Relaxed structures: Im-3m Li(111) on P-6m2 WN(0001)

1 cell of Li(111) on 3 of WN(0001), with [1-10] along [1-100]; the film is strained by +0.3% and +0.3% in the plane and +0.0% along its normal. The learned potential PET-MAD placed the film on the substrate, for up to three pairs of terminations. DFT then relaxed up to 6 Å on each side of the interface, with the rest of the substrate held and the rest of the film rigid, and the same atoms of each slab alone.

The interface (Li12N12W12), relaxed in r2SCAN+rVV10:
36
Lattice="0 4.9275 0 -4.2673 -2.4637 0 0 0 34.56" pbc="T T F"
W -4.261 -2.457 6.666
W -2.838 0.006 6.666
W -1.416 2.47 6.666
N -4.26 -0.817 8.093
N -1.415 -0.817 8.093
N -2.837 1.647 8.093
W -4.258 -2.459 9.469
W -2.836 0.005 9.469
W -1.414 2.469 9.469
N -4.264 -0.82 10.917
N -1.419 -0.82 10.917
N -2.841 1.644 10.917
W -2.841 0 12.345
W -4.263 2.464 12.345
W -1.419 2.464 12.345
N -1.424 -0.817 13.79
N -2.846 1.645 13.79
N -0.003 1.646 13.79
W -2.848 0.002 15.213
W 0 0.004 15.213
W -1.425 2.469 15.213
N -4.266 -0.816 16.476
N -1.428 -0.82 16.477
N -2.853 1.652 16.476
Li -1.427 0.829 17.538
Li -0.003 3.286 17.633
Li -2.845 -1.641 17.702
Li -1.341 0.741 20.269
Li -4.186 0.741 20.797
Li -2.767 3.206 21.712
Li -1.343 0.75 23.061
Li -4.182 0.749 23.931
Li -2.758 3.214 25.062
Li -1.338 0.747 26.091
Li -4.18 0.753 26.746
Li -2.756 3.215 28.081

The strained slab of Im-3m Li(111) alone (Li12), relaxed in r2SCAN+rVV10:
12
Lattice="0 4.9275 0 -4.2673 -2.4637 0 0 0 25.6" pbc="T T F"
Li -1.396 0.741 7.22
Li -4.237 0.743 8.45
Li -2.812 3.207 9.145
Li -1.382 0.742 10.253
Li -4.216 0.746 11.322
Li -2.785 3.211 12.233
Li -1.353 0.75 13.317
Li -4.192 0.75 14.187
Li -2.768 3.214 15.318
Li -1.348 0.748 16.347
Li -4.19 0.753 17.002
Li -2.766 3.215 18.337
